Relaxed structures from a DFT study of the aqueous equilibrium [Ru(HO2)2(H2O)4]⁺ ⇌ [Ru(HO2)2(OH)(H2O)3] + H⁺; ligand, in any protonation state: peroxide

They can include metastable forms and fragments. Learned potentials proposed many of the starting structures.

A dissolved species (10 H, 8 O and 1 Ru atoms, charge +1, doublet), relaxed in B3LYP-D4 in a continuum of water:
19
pbc="F F F"
Ru 0.021 0.095 -0.346
O -0.396 -1.039 1.343
O 0.669 -1.189 2.308
O -0.352 -1.441 -1.434
O -0.555 -2.668 -0.658
O -2.077 0.59 -0.404
O 1.935 -0.195 -0.285
O 0.238 1.901 0.804
O 0.311 1.197 -2.135
H -0.491 -1.948 0.938
H 0.198 -0.98 3.137
H 0.281 -3.149 -0.805
H -2.295 1.459 -0.782
H -2.534 0.55 0.453
H 2.175 -0.774 0.456
H 0.732 1.79 1.634
H 0.669 2.638 0.337
H 0.303 2.162 -2.007
H 1.168 1.002 -2.553

A dissolved species (8 H, 7 O and 1 Ru atoms, charge +1, doublet), relaxed in B3LYP-D4 in a continuum of water:
16
pbc="F F F"
Ru 0.45 -0.297 -0.146
O -0.91 -1.466 -2.356
O 0.323 -0.797 -1.958
O -1.716 1.344 0.598
O -0.381 1.375 0.032
O 0.987 -0.311 1.919
O 2.301 0.627 -0.622
O -1.31 -1.357 0.338
H -1.389 -0.755 -2.822
H -1.55 1.592 1.528
H 1.611 0.372 2.217
H 0.256 -0.316 2.561
H 2.637 1.229 0.065
H 2.289 1.149 -1.443
H -1.966 -0.684 0.608
H -1.633 -1.706 -0.52

A dissolved species (10 H, 8 O and 1 Ru atoms, charge +1, doublet), relaxed in B3LYP-D4 in a continuum of water:
19
pbc="F F F"
Ru -0.227 -0.258 0.019
O -0.78 2.542 0.11
O -0.519 1.392 0.97
O 2.136 1.025 1.445
O 1.876 0.271 0.249
O -2.066 -0.81 -0.142
O -0.224 0.747 -1.829
O -0.205 -1.219 1.91
O 0.47 -2.049 -0.907
H -0.494 1.663 -1.603
H -1.035 -1.695 2.088
H 0.263 -2.871 -0.429
H -2.456 -0.506 -0.978
H -0.004 3.108 0.278
H 1.254 1.456 1.581
H 0.5 -1.882 2.011
H 2.195 0.858 -0.466
H -0.872 0.422 -2.478
H 0.188 -2.193 -1.826

A dissolved species (10 H, 8 O and 1 Ru atoms, charge +1, doublet), relaxed in B3LYP-D4 in a continuum of water:
19
pbc="F F F"
Ru -0.475 0.013 0.182
O -1.054 1.173 -2.341
O -1.303 1.355 -0.907
O 1.711 -0.873 -1.659
O 0.274 -0.892 -1.534
O -1.978 -1.212 0.181
O 0.576 -1.334 1.492
O 1.245 1.301 0.339
O -1.365 0.94 1.872
H -0.485 1.938 -2.55
H 1.893 -1.804 -1.89
H -0.041 -0.251 -2.233
H -1.954 -1.798 -0.593
H 1.453 -1.608 1.174
H 0.71 -1.009 2.399
H 2.055 0.924 -0.045
H 1.48 1.588 1.237
H -0.73 1.188 2.566
H -2.014 0.361 2.309

A dissolved species (10 H, 8 O and 1 Ru atoms, charge +1, doublet), relaxed in B3LYP-D4 in a continuum of water:
19
pbc="F F F"
Ru 0.014 -0.012 -0.017
O 0.529 0.883 1.593
O 0.706 -0.008 2.739
O -1.869 0.18 0.264
O -2.439 1.384 -0.338
O -0.062 -1.888 0.965
O 2.081 -0.444 -0.436
O -0.371 -0.914 -1.934
O 0.123 1.839 -1.042
H 0.686 2.505 -0.611
H 2.66 0.331 -0.525
H 0.142 -1.661 1.897
H -0.791 -0.325 -2.584
H 1.675 -0.017 2.846
H -2.946 1.021 -1.087
H -0.915 -1.72 -1.915
H -0.796 2.179 -0.988
H -0.942 -2.303 0.971
H 2.517 -1.031 0.205

A dissolved species (10 H, 8 O and 1 Ru atoms, charge +1, doublet), relaxed in B3LYP-D4 in a continuum of water:
19
pbc="F F F"
Ru -0.032 -0.088 -0.148
O -0.563 -0.223 1.685
O 0.347 -1.015 2.509
O -1.024 -1.621 -0.722
O -2.403 -1.33 -1.108
O 1.247 1.573 0.342
O -1.682 1.192 -0.498
O 0.537 0.263 -2.197
O 1.603 -1.406 0.15
H 0.782 -0.332 3.053
H -2.91 -1.73 -0.378
H 1.984 1.365 0.942
H 0.8 2.344 0.728
H -2.011 1.647 0.297
H -2.391 0.569 -0.769
H 1.493 0.294 -2.367
H 0.168 1.07 -2.594
H 2.471 -1.011 -0.044
H 1.585 -1.563 1.118

A dissolved species (10 H, 8 O and 1 Ru atoms, charge +1, doublet), relaxed in B3LYP-D4 in a continuum of water:
19
pbc="F F F"
Ru -0.103 -0.029 -0.102
O -1.655 -0.902 0.598
O -2.661 0.01 1.136
O -0.37 -1.024 -2.747
O -0.767 0.092 -1.893
O 0.707 0.02 1.892
O 1.758 0.812 -0.786
O -0.951 1.889 0.221
O 0.756 -1.929 -0.474
H -2.563 -0.118 2.097
H 0.311 -0.619 -3.316
H 0.74 0.9 2.303
H 1.599 -0.355 1.991
H 2.529 0.225 -0.701
H 2.017 1.655 -0.379
H -1.79 1.679 0.686
H -0.44 2.451 0.829
H 0.372 -2.65 0.053
H 0.51 -2.107 -1.408

A dissolved species (10 H, 8 O and 1 Ru atoms, charge +1, doublet), relaxed in B3LYP-D4 in a continuum of water:
19
pbc="F F F"
Ru -0.036 0.067 0.129
O 0.341 0.939 1.792
O 0.595 0.022 2.901
O -1.934 0.042 0.372
O -2.622 1.196 -0.203
O -0.014 -1.842 1.053
O 2.085 -0.103 -0.203
O -0.271 -0.778 -1.835
O -0.11 2.002 -0.736
H -1.075 2.17 -0.808
H 2.436 -1.009 -0.17
H 0.663 -2.445 0.699
H -0.752 -0.216 -2.467
H 1.559 0.105 3.021
H -3.067 0.807 -0.978
H -0.709 -1.646 -1.864
H 0.239 2.044 -1.643
H 0.26 -1.636 1.973
H 2.413 0.28 -1.034

A dissolved species (10 H, 8 O and 1 Ru atoms, charge +1, doublet), relaxed in B3LYP-D4 in a continuum of water:
19
pbc="F F F"
Ru 0.033 -0.104 0.084
O -1.528 -0.91 -0.675
O -2.765 -0.595 0.036
O 0.492 -1.601 1.186
O 1.445 -2.52 0.569
O -0.405 1.721 -0.971
O 1.841 0.866 0.738
O 1.17 -0.871 -1.53
O -1.073 0.628 1.74
H -3.2 0.03 -0.573
H 2.269 -2.317 1.048
H -0.366 1.656 -1.94
H -1.272 2.114 -0.767
H 2.512 0.982 0.044
H 1.725 1.74 1.147
H 0.646 -1.106 -2.314
H 1.518 -1.715 -1.167
H -1.045 1.595 1.845
H -1.998 0.405 1.5

A dissolved species (10 H, 8 O and 1 Ru atoms, charge +1, doublet), relaxed in B3LYP-D4 in a continuum of water:
19
pbc="F F F"
Ru -0.06 0.071 -0.117
O -0.064 1.534 -1.351
O -0.865 2.674 -0.914
O -1.084 -1.85 -1.943
O -1.506 -0.863 -0.953
O 0.147 -1.578 1.251
O 1.362 -0.847 -1.394
O 1.472 1.082 1.006
O -1.462 1.041 1.14
H 0.818 -1.489 -1.9
H 0.102 -1.347 2.194
H 1.211 1.357 1.902
H -0.183 3.317 -0.645
H -2.318 0.584 1.211
H -1.233 -2.692 -1.474
H 0.957 -2.104 1.142
H 2.31 0.602 1.107
H 2.033 -1.373 -0.927
H -1.638 1.883 0.667

A dissolved species (10 H, 8 O and 1 Ru atoms, charge +1, doublet), relaxed in B3LYP-D4 in a continuum of water:
19
pbc="F F F"
Ru -0.071 0.032 0.107
O 1.788 -0.154 0.52
O 2.562 1.073 0.344
O -0.583 0.489 1.893
O -0.906 -0.661 2.734
O -2.148 0.067 -0.463
O 0.399 -0.339 -1.962
O -0.329 -2.035 0.488
O 0.137 2.113 -0.242
H 3.069 0.884 -0.467
H -0.151 -0.682 3.351
H -2.385 0.686 -1.175
H -2.516 -0.795 -0.723
H -0.038 -1.107 -2.366
H 0.241 0.408 -2.564
H -0.557 -2.06 1.442
H 0.482 -2.563 0.389
H 1.105 2.255 -0.161
H -0.1 2.389 -1.144

A dissolved species (10 H, 8 O and 1 Ru atoms, charge +1, doublet), relaxed in B3LYP-D4 in a continuum of water:
19
pbc="F F F"
Ru 0.137 -0.001 0.134
O 1.896 0.754 0.183
O 1.941 2.125 0.683
O 0.245 -0.786 1.877
O 0.729 -2.164 1.879
O 1.02 -1.71 -0.761
O -0.17 0.947 -1.774
O -1.796 -0.916 -0.11
O -0.688 1.708 1.082
H 2.102 2.639 -0.13
H -0.083 -2.669 2.068
H 0.451 -2.149 -1.417
H 1.099 -2.335 -0.008
H -0.846 1.646 -1.786
H -0.387 0.354 -2.513
H -2.532 -0.312 -0.307
H -1.837 -1.615 -0.785
H -1.362 2.167 0.553
H 0.081 2.318 1.132

A dissolved species with 12 outer waters (34 H, 20 O and 1 Ru atoms, charge +1, doublet), relaxed in B3LYP-D4 in a continuum of water:
55
pbc="F F F"
Ru -0.096 0.144 -0.914
O -0.361 0.192 1.002
O 0.689 -0.455 1.778
O -1.204 -1.423 -1.175
O -2.64 -1.164 -1.161
O 1.171 1.83 -0.752
O -1.831 1.352 -1.148
O 0.26 0.298 -2.986
O 1.619 -1.088 -0.714
H 0.993 0.302 2.353
H -2.881 -1.485 -0.241
H 2.132 1.62 -0.571
H 0.879 2.472 -0.054
H -2.038 1.966 -0.389
H -2.516 0.642 -1.128
H 0.549 -0.535 -3.461
H -0.474 0.722 -3.497
H 1.887 -0.91 0.209
H 1.418 -2.064 -0.7
O -2.576 0.566 2.4
H -1.698 0.397 1.959
H -2.39 0.604 3.351
O -2.364 2.876 0.986
H -3.106 3.5 0.966
H -2.607 2.157 1.622
O 1.09 -3.709 -0.336
H 0.538 -3.571 0.473
H 1.856 -4.229 -0.051
O -0.473 -3.565 -2.639
H 0.133 -3.896 -1.943
H -0.874 -2.784 -2.183
O 4.091 1.752 2.358
H 3.164 1.758 2.696
H 4.531 1.032 2.836
O 1.429 1.78 3.05
H 0.987 2.459 2.478
H 1.139 1.958 3.957
O -3.075 -2.012 1.341
H -3.058 -1.155 1.818
H -2.194 -2.408 1.533
O 1.019 -1.932 -4.205
H 1.96 -2.1 -4.044
H 0.535 -2.619 -3.672
O 3.742 1.289 -0.304
H 3.871 0.343 -0.471
H 3.912 1.408 0.666
O -0.456 -2.95 1.814
H -0.007 -2.09 1.986
H -0.363 -3.46 2.634
O 0.283 3.444 1.235
H 0.485 4.392 1.231
H -0.702 3.367 1.194
O -1.801 1.792 -3.914
H -2.012 1.841 -2.957
H -2.562 1.347 -4.316

A dissolved species (9 H, 8 O and 1 Ru atoms, doublet), relaxed in B3LYP-D4 in a continuum of water:
18
pbc="F F F"
Ru -0.052 -0.043 0.238
O 2.011 1.908 0.724
O 0.552 1.785 0.545
O -0.636 -0.616 -2.707
O -0.3 0.533 -1.898
O -0.811 -1.802 -0.481
O -2.054 0.578 0.563
O 1.949 -0.65 -0.085
O 0.173 -0.64 2.081
H 2.102 1.909 1.694
H -0.79 -1.293 -1.945
H -1.086 1.106 -1.99
H -0.159 -2.517 -0.428
H -2.183 1.081 1.385
H -2.665 -0.177 0.623
H 2.147 -0.873 -1.01
H 2.443 0.179 0.11
H -0.641 -0.471 2.581

A dissolved species (7 H, 7 O and 1 Ru atoms, doublet), relaxed in B3LYP-D4 in a continuum of water:
15
pbc="F F F"
Ru 0.104 -0.031 -0.614
O 0.378 1.663 1.685
O 1.056 1.28 0.443
O 0.164 -1.116 2.075
O 0.573 -1.371 0.691
O 1.89 -0.455 -1.695
O -1.703 0.463 0.396
O -0.839 -0.074 -2.312
H 0.41 0.82 2.192
H -0.781 -1.355 2.077
H 2.605 -0.815 -1.142
H 1.764 -1.102 -2.409
H -2.381 0.877 -0.166
H -1.443 1.142 1.053
H -1.798 0.074 -2.274

A dissolved species (7 H, 7 O and 1 Ru atoms, doublet), relaxed in B3LYP-D4 in a continuum of water:
15
pbc="F F F"
Ru 0.079 -0.14 -0.589
O 0.155 2.436 0.681
O 0.946 1.52 -0.142
O -0.235 -0.773 2.197
O 0.674 -0.962 1.057
O 1.884 -0.764 -1.555
O -1.745 0.492 0.303
O -0.85 -0.711 -2.199
H 0.474 2.239 1.581
H -0.541 -1.684 2.36
H 2.528 -1.184 -0.958
H 1.723 -1.415 -2.26
H -1.579 1.436 0.504
H -1.704 0.06 1.184
H -1.808 -0.55 -2.164

A dissolved species (9 H, 8 O and 1 Ru atoms, doublet), relaxed in B3LYP-D4 in a continuum of water:
18
pbc="F F F"
Ru -0.092 -0.014 0.272
O 0.368 -1.799 -0.283
O -0.488 -2.322 -1.358
O -0.422 -0.67 3.025
O -1.16 -0.568 1.757
O -1.894 -0.033 -0.954
O -0.381 2.043 0.882
O 1.553 0.022 1.508
O 0.992 0.778 -1.417
H 0.093 -2.25 -2.137
H -1.776 -0.873 -1.446
H -1.921 0.667 -1.628
H 0.397 2.411 1.334
H -0.593 2.668 0.169
H 0.508 -0.458 2.699
H 2.177 -0.673 1.253
H 0.689 0.466 -2.286
H 1.949 0.604 -1.393

A dissolved species (9 H, 8 O and 1 Ru atoms, doublet), relaxed in B3LYP-D4 in a continuum of water:
18
pbc="F F F"
Ru -0.103 0.03 -0.056
O 1.53 -0.587 -0.982
O 2.468 0.506 -1.3
O -1.909 -0.94 -2.051
O -1.084 0.227 -1.708
O 1.074 -0.098 1.783
O -0.69 -2.009 0.081
O -1.651 0.604 1.085
O 0.528 2.049 -0.288
H 1.427 1.917 -0.67
H -1.212 -2.214 0.876
H 1.617 0.694 1.938
H -2.232 -0.142 1.301
H 3.191 0.348 -0.667
H -2.801 -0.646 -1.788
H 0.657 2.513 0.556
H 0.506 -0.173 2.569
H -1.315 -2.077 -0.676

A dissolved species (9 H, 8 O and 1 Ru atoms, doublet), relaxed in B3LYP-D4 in a continuum of water:
18
pbc="F F F"
Ru -0.074 -0.067 0.26
O 0.353 -1.902 -0.135
O -0.51 -2.499 -1.164
O -0.395 -0.506 3.057
O -1.144 -0.471 1.792
O -1.882 -0.17 -0.954
O -0.328 2.04 0.683
O 1.574 0.059 1.484
O 1.027 0.508 -1.506
H 0.065 -2.479 -1.951
H -1.78 -1.06 -1.353
H -1.892 0.453 -1.699
H 0.464 2.437 1.084
H -0.551 2.6 -0.079
H 0.534 -0.324 2.71
H 2.197 -0.655 1.28
H 1.824 1.036 -1.336
H 0.517 0.999 -2.172

A dissolved species (9 H, 8 O and 1 Ru atoms, doublet), relaxed in B3LYP-D4 in a continuum of water:
18
pbc="F F F"
Ru -0.012 0.146 0.04
O -0.31 -0.72 1.794
O -1.574 -0.325 2.442
O 1.41 0.371 -2.485
O 0.153 0.775 -1.827
O -1.86 1.172 0.255
O 1.848 -0.855 -0.169
O 0.894 1.706 0.799
O -1.138 -1.557 -0.797
H -1.261 0.196 3.203
H 1.906 1.209 -2.511
H -2.131 0.866 1.152
H -1.746 2.135 0.324
H 2.067 -0.644 -1.108
H 1.784 -1.823 -0.113
H 1.852 1.552 0.823
H -1.123 -2.319 -0.192
H -0.758 -1.885 -1.629

A dissolved species (9 H, 8 O and 1 Ru atoms, doublet), relaxed in B3LYP-D4 in a continuum of water:
18
pbc="F F F"
Ru -0.056 -0.09 -0.054
O 2.115 1.302 -1.372
O 0.723 1.504 -0.926
O -2.184 -0.351 -1.947
O -0.79 -0.751 -1.714
O -1.805 1.066 0.297
O -0.785 -1.613 1.029
O 1.707 -1.195 -0.501
O 0.896 0.634 1.774
H 2.617 1.841 -0.736
H -2.672 -1.166 -1.728
H -2.377 0.782 -0.451
H -2.282 0.815 1.107
H -1.697 -1.446 1.312
H 2.273 -0.484 -0.884
H 2.174 -1.516 0.289
H 0.374 0.434 2.57
H 1.767 0.231 1.934

A dissolved species (9 H, 8 O and 1 Ru atoms, doublet), relaxed in B3LYP-D4 in a continuum of water:
18
pbc="F F F"
Ru -0.02 -0.15 -0.058
O 2.205 1.208 -1.314
O 0.812 1.436 -0.886
O -2.063 -0.374 -2.046
O -0.697 -0.822 -1.732
O -1.764 1.031 0.222
O -0.786 -1.647 1.034
O 1.745 -1.283 -0.429
O 0.914 0.543 1.809
H 2.708 1.749 -0.681
H -2.589 -1.171 -1.854
H -2.308 0.759 -0.55
H -2.279 0.787 1.011
H -1.689 -1.45 1.327
H 2.331 -0.584 -0.802
H 2.179 -1.587 0.386
H 0.755 1.485 1.988
H 0.545 0.07 2.574

A dissolved species (9 H, 8 O and 1 Ru atoms, doublet), relaxed in B3LYP-D4 in a continuum of water:
18
pbc="F F F"
Ru -0.139 -0.049 -0.034
O 1.979 1.357 -1.417
O 0.595 1.543 -0.943
O -2.219 -0.475 -1.947
O -0.817 -0.815 -1.668
O -1.948 1.033 0.263
O -0.927 -1.475 1.139
O 1.671 -1.099 -0.41
O 0.73 0.789 1.795
H 2.476 1.971 -0.847
H -2.683 -1.296 -1.702
H -2.487 0.71 -0.493
H -2.419 0.74 1.062
H -0.312 -2.217 1.242
H 2.212 -0.385 -0.822
H 2.141 -1.364 0.398
H 0.445 0.277 2.572
H 1.702 0.755 1.81

A dissolved species (9 H, 8 O and 1 Ru atoms, doublet), relaxed in B3LYP-D4 in a continuum of water:
18
pbc="F F F"
Ru 0.037 -0.133 0.146
O -1.41 -1.557 -1.865
O -0.259 -1.684 -0.959
O 1.02 1.524 -2.019
O 1.488 0.573 -0.992
O -1.389 0.996 -0.938
O -1.394 -0.645 1.458
O 0.444 1.6 1.424
O 1.516 -1.213 1.246
H -2.096 -2.065 -1.394
H 1.415 2.361 -1.717
H -1.812 0.311 -1.499
H -0.801 1.492 -1.552
H -1.058 -1.224 2.159
H 1.245 1.492 1.964
H -0.275 1.742 2.064
H 2.18 -1.644 0.681
H 1.148 -1.926 1.795

A dissolved species (9 H, 8 O and 1 Ru atoms, doublet), relaxed in B3LYP-D4 in a continuum of water:
18
pbc="F F F"
Ru 0.011 0.09 0.078
O -0.28 -0.674 1.883
O -1.56 -0.273 2.493
O 1.487 0.277 -2.419
O 0.21 0.681 -1.803
O -1.872 1.061 0.214
O 1.903 -0.861 -0.057
O 0.856 1.709 0.789
O -1.004 -1.683 -0.686
H -1.269 0.306 3.22
H 1.968 1.121 -2.47
H -2.138 0.808 1.13
H -1.796 2.03 0.214
H 2.135 -0.676 -0.998
H 1.87 -1.828 0.033
H 1.817 1.582 0.84
H -0.488 -2.185 -1.339
H -1.85 -1.486 -1.123

A dissolved species with 12 outer waters (33 H, 20 O and 1 Ru atoms, doublet), relaxed in B3LYP-D4 in a continuum of water:
54
pbc="F F F"
Ru 0.024 -0.121 -0.204
O -0.708 -0.894 1.489
O -1.795 -0.122 2.095
O 1.654 -0.24 -2.606
O 0.631 0.57 -1.946
O -1.434 1.41 -0.098
O 1.517 -1.611 -0.292
O 1.354 0.999 0.787
O -1.379 -1.32 -1.238
H -1.348 0.284 2.897
H 2.38 0.436 -2.742
H -1.87 1.206 0.757
H -1.046 2.329 -0.007
H 1.918 -1.441 -1.17
H 1.192 -2.559 -0.298
H 2.128 0.455 1.003
H -0.932 -1.803 -1.983
H -2.113 -0.795 -1.663
O -3.238 -2.201 3.352
H -2.815 -1.407 2.959
H -2.817 -2.922 2.849
O -1.556 -3.44 1.26
H -1.281 -2.485 1.327
H -2.278 -3.441 0.613
O 0.654 -4.112 -0.18
H 0.377 -4.435 -1.052
H -0.187 -3.976 0.327
O -3.239 0.1 -2.556
H -2.566 0.657 -3.027
H -3.704 0.712 -1.965
O 0.649 2.774 2.604
H 0.974 2.079 1.953
H 1.445 3.212 2.939
O -0.349 3.833 0.208
H -0.085 3.677 1.142
H 0.501 3.728 -0.272
O -0.002 -2.356 -3.312
H 0.71 -1.685 -3.235
H 0.429 -3.203 -3.122
O 3.396 1.764 -2.813
H 3.044 2.282 -2.043
H 4.309 1.54 -2.575
O 1.096 -1.364 3.464
H 1.969 -1.101 3.136
H 0.488 -1.24 2.692
O -0.481 0.861 4.21
H 0.188 0.143 4.171
H -0.048 1.621 3.751
O -1.156 1.365 -3.755
H -0.459 1.092 -3.097
H -1.159 2.334 -3.736
O 2.224 3.031 -0.701
H 1.949 2.247 -0.139
H 2.847 3.533 -0.154
